Relaxed point defects in Ru2RhGe3 (P212121)

Each is one defect in a periodic cell, named by the atoms that it adds and removes. Nearby atoms may have rearranged, and its site needn't be the most stable one. Unless it was free, the lattice is the bulk crystal's, which may come from another functional.

One Ru vacancy (Ge48Rh16Ru31, net moment 12.5 μB), relaxed in r2SCAN:
95
Lattice="0 0 -9.7346 0 9.7311 4.8673 14.6228 0 0" pbc="T T T"
Ru 0.599 0.614 -9.144
Rh 5.501 0.634 -9.143
Ge 8.255 0.717 -8.146
Ge 3.239 0.814 -8.105
Ge 12.989 0.801 -8.091
Rh 9.175 3.013 -7.912
Ru 4.275 3.054 -7.929
Ru 14 3.051 -7.886
Rh 1.835 4.255 -6.691
Ru 6.693 4.268 -6.696
Ru 11.551 4.246 -6.649
Ge 0.795 1.628 -6.5
Ge 10.554 1.627 -6.481
Ge 5.727 1.655 -6.534
Ge 10.507 6.481 -6.463
Ge 4.093 4.048 -5.673
Ge 8.945 4.077 -5.662
Ge 13.803 4.07 -5.641
Ru 3.051 1.813 -5.492
Ru 7.957 1.822 -5.459
Rh 12.803 1.804 -5.467
Ru 3.054 6.687 -5.49
Ru 7.933 6.699 -5.458
Rh 12.761 6.68 -5.458
Ru 0.6 0.602 -4.257
Rh 5.491 0.619 -4.269
Ru 0.606 5.482 -4.268
Ru 10.398 0.588 -4.23
Rh 5.49 5.48 -4.249
Ru 10.338 5.476 -4.21
Ge 11.336 8.296 -4.15
Ge 1.617 3.218 -4.08
Ge 6.525 3.23 -4.074
Ge 1.619 8.088 -4.078
Ge 6.498 8.109 -4.095
Ge 11.393 3.218 -4.026
Ge 3.229 0.81 -3.241
Ge 8.141 0.768 -3.241
Ge 12.965 0.772 -3.178
Ge 3.226 5.682 -3.24
Ge 8.108 5.688 -3.201
Ge 12.967 5.675 -3.217
Ru 4.263 3.051 -3.062
Ru 4.264 7.925 -3.06
Rh 9.145 7.988 -3.13
Rh 9.161 3.015 -3.034
Ru 13.991 3.038 -3.041
Ru 14.007 7.913 -3.021
Ru 6.719 9.138 -1.862
Ru 6.707 4.235 -1.819
Rh 1.831 4.25 -1.822
Ru 11.557 4.264 -1.794
Rh 1.829 9.124 -1.823
Ru 11.565 9.144 -1.843
Ge 5.718 1.659 -1.66
Ge 0.798 1.633 -1.649
Ge 0.801 6.499 -1.64
Ge 5.694 6.514 -1.647
Ge 10.519 6.525 -1.636
Ge 10.434 1.551 -1.458
Ge 4.094 4.045 -0.805
Ge 8.959 4.055 -0.788
Ge 13.809 4.059 -0.796
Ge 4.089 8.924 -0.81
Ge 13.79 8.937 -0.787
Ge 8.97 8.956 -0.823
Ru 8.001 1.746 -0.601
Ru 3.051 1.811 -0.622
Rh 12.736 1.828 -0.586
Ru 3.055 6.682 -0.623
Ru 7.947 6.699 -0.621
Rh 12.783 6.676 -0.61
Ru 0.608 5.476 0.6
Rh 5.496 5.476 0.61
Ru 10.358 5.487 0.627
Ge 1.62 3.215 0.792
Ge 6.551 3.214 0.791
Ge 11.405 3.265 0.83
Ge 1.607 8.075 0.788
Ge 6.516 8.099 0.781
Ge 11.408 8.083 0.846
Ge 3.233 5.68 1.627
Ge 8.104 5.662 1.627
Ge 12.989 5.64 1.654
Ru 4.265 7.924 1.804
Rh 9.135 7.898 1.818
Ru 13.977 7.915 1.852
Rh 1.821 9.113 3.042
Ru 6.706 9.121 3.02
Ru 11.481 9.092 3.142
Ge 0.8 6.503 3.228
Ge 5.69 6.524 3.227
Ge 4.081 8.933 4.056
Ge 13.782 8.931 4.096
Ge 8.996 9.004 4.123

One Rh vacancy (Ge48Rh15Ru32, net moment 11.4 μB), relaxed in r2SCAN:
95
Lattice="0 0 -9.7346 0 9.7311 4.8673 14.6228 0 0" pbc="T T T"
Ru 0.629 0.618 -9.165
Ru 10.344 0.64 -9.112
Ge 3.435 0.703 -8.186
Ge 8.072 0.822 -8.124
Ge 13.009 0.785 -8.09
Ru 4.26 3.026 -7.904
Ru 14.025 3.037 -7.902
Rh 9.136 3.062 -7.905
Rh 1.829 4.248 -6.669
Ru 11.573 4.249 -6.68
Ru 6.677 4.257 -6.682
Ge 0.853 1.63 -6.539
Ge 5.701 1.63 -6.527
Ge 10.514 1.614 -6.491
Ge 5.652 6.508 -6.477
Ge 4.097 4.043 -5.662
Ge 13.824 4.052 -5.659
Ge 8.917 4.093 -5.64
Ru 3.077 1.802 -5.48
Rh 12.783 1.814 -5.487
Ru 3.058 6.677 -5.49
Rh 12.791 6.687 -5.478
Ru 7.927 1.823 -5.444
Ru 7.895 6.706 -5.446
Ru 0.628 0.6 -4.29
Ru 0.627 5.463 -4.27
Rh 5.51 0.581 -4.246
Ru 10.352 0.621 -4.229
Rh 5.451 5.487 -4.211
Ru 10.351 5.5 -4.24
Ge 6.441 8.29 -4.16
Ge 1.643 3.203 -4.072
Ge 11.395 3.255 -4.071
Ge 1.629 8.095 -4.097
Ge 11.39 8.124 -4.07
Ge 6.496 3.213 -4.047
Ge 3.251 0.778 -3.241
Ge 8.089 0.807 -3.182
Ge 13.002 0.776 -3.233
Ge 3.206 5.7 -3.219
Ge 8.078 5.703 -3.223
Ge 13.002 5.651 -3.225
Rh 9.136 3.063 -3.061
Ru 4.244 7.983 -3.124
Ru 4.275 3.02 -3.047
Ru 14.01 3.033 -3.036
Rh 9.14 7.922 -3.038
Ru 14.018 7.91 -3.037
Rh 1.843 4.221 -1.802
Ru 6.687 4.275 -1.834
Ru 11.565 4.25 -1.812
Rh 1.845 9.129 -1.842
Ru 6.714 9.144 -1.85
Ru 11.563 9.117 -1.817
Ge 0.83 1.634 -1.661
Ge 5.679 6.559 -1.653
Ge 10.532 1.628 -1.636
Ge 0.815 6.493 -1.648
Ge 10.533 6.494 -1.627
Ge 5.597 1.583 -1.462
Ge 4.106 4.024 -0.801
Ge 8.929 4.103 -0.795
Ge 13.823 4.057 -0.794
Ge 4.101 8.934 -0.834
Ge 13.819 8.934 -0.803
Ge 8.917 8.953 -0.778
Ru 3.116 1.738 -0.644
Rh 12.786 1.819 -0.611
Ru 7.911 1.867 -0.591
Ru 3.074 6.68 -0.65
Ru 7.922 6.676 -0.578
Rh 12.796 6.685 -0.617
Ru 0.638 5.458 0.588
Rh 5.47 5.466 0.626
Ru 10.363 5.502 0.635
Ge 1.675 3.18 0.795
Ge 6.475 3.197 0.819
Ge 11.391 3.251 0.805
Ge 1.641 8.074 0.787
Ge 6.504 8.066 0.832
Ge 11.387 8.109 0.803
Ge 13.013 5.643 1.638
Ge 3.208 5.678 1.619
Ge 8.105 5.65 1.655
Ru 4.243 7.913 1.822
Rh 9.118 7.918 1.827
Ru 14.016 7.902 1.833
Rh 1.838 9.105 3.051
Ru 6.642 9.114 3.094
Ru 11.56 9.112 3.056
Ge 0.812 6.5 3.229
Ge 10.531 6.489 3.24
Ge 13.814 8.937 4.069
Ge 4.159 8.988 4.131
Ge 8.916 8.96 4.087

One Ge vacancy (Ge47Rh16Ru32, net moment 10.5 μB), relaxed in r2SCAN:
95
Lattice="0 0 -9.7346 0 9.7311 4.8673 14.6228 0 0" pbc="T T T"
Ru 0.632 0.594 -9.15
Rh 5.461 0.647 -9.123
Ru 10.36 0.631 -9.107
Ge 3.223 0.814 -8.092
Ge 8.095 0.82 -8.079
Ge 13.006 0.765 -8.102
Ru 4.204 3.087 -7.992
Ru 14.008 3.012 -7.906
Rh 9.146 3.051 -7.904
Ru 11.579 4.238 -6.668
Ru 6.697 4.251 -6.702
Rh 1.793 4.218 -6.635
Ge 0.835 1.634 -6.501
Ge 10.545 1.624 -6.493
Ge 5.604 6.426 -6.452
Ge 5.586 1.787 -6.424
Ge 13.847 4.049 -5.66
Ge 8.931 4.089 -5.646
Ru 3.099 1.738 -5.533
Ru 7.903 1.843 -5.453
Rh 12.805 1.807 -5.468
Ru 3.067 6.687 -5.502
Ru 7.917 6.704 -5.481
Rh 12.781 6.691 -5.481
Ru 0.642 0.581 -4.284
Ru 0.627 5.502 -4.279
Rh 5.467 0.604 -4.201
Ru 10.337 0.626 -4.249
Ge 1.772 3.287 -4.157
Ge 6.392 3.288 -4.162
Ru 10.365 5.494 -4.236
Rh 5.559 5.56 -4.173
Ge 11.403 3.249 -4.071
Ge 1.638 8.063 -4.072
Ge 6.49 8.114 -4.066
Ge 11.382 8.111 -4.062
Ge 3.279 5.583 -3.337
Ge 3.2 0.83 -3.249
Ge 8.085 0.828 -3.217
Ge 13.031 0.789 -3.218
Ge 13.007 5.647 -3.229
Ge 8.097 5.669 -3.236
Rh 9.144 3.054 -3.052
Ru 14.084 3.054 -3.077
Ru 4.226 7.911 -3.056
Ru 4.227 3.076 -3.048
Rh 9.117 7.929 -3.046
Ru 14.011 7.9 -3.024
Ru 6.695 4.237 -1.839
Ru 11.577 4.244 -1.82
Rh 1.834 4.266 -1.808
Rh 1.833 9.079 -1.802
Ru 11.567 9.111 -1.81
Ru 6.638 9.186 -1.829
Ge 0.819 1.641 -1.654
Ge 5.688 1.673 -1.655
Ge 5.676 6.508 -1.655
Ge 10.542 1.629 -1.63
Ge 0.846 6.51 -1.637
Ge 10.524 6.486 -1.631
Ge 4.074 4.072 -0.787
Ge 8.932 4.09 -0.791
Ge 13.838 4.063 -0.821
Ge 4.095 8.9 -0.796
Ge 13.819 8.919 -0.786
Ge 8.891 8.972 -0.794
Ru 3.052 1.804 -0.634
Ru 7.933 1.832 -0.594
Rh 12.814 1.818 -0.63
Ru 3.089 6.63 -0.563
Ru 7.914 6.701 -0.614
Rh 12.781 6.679 -0.612
Ru 0.625 5.454 0.594
Rh 5.525 5.48 0.62
Ru 10.363 5.484 0.63
Ge 1.652 3.216 0.826
Ge 6.488 3.212 0.808
Ge 11.406 3.241 0.803
Ge 1.647 8.046 0.811
Ge 6.507 8.083 0.819
Ge 11.384 8.119 0.798
Ge 13.001 5.637 1.638
Ge 8.103 5.673 1.643
Ge 3.312 5.588 1.755
Ru 4.262 7.902 1.818
Rh 9.129 7.922 1.828
Ru 14.016 7.894 1.838
Ru 6.68 9.124 3.043
Ru 11.572 9.123 3.044
Rh 1.841 9.115 3.055
Ge 0.825 6.479 3.21
Ge 10.529 6.482 3.237
Ge 4.099 8.926 4.058
Ge 13.822 8.923 4.071
Ge 8.928 8.963 4.079
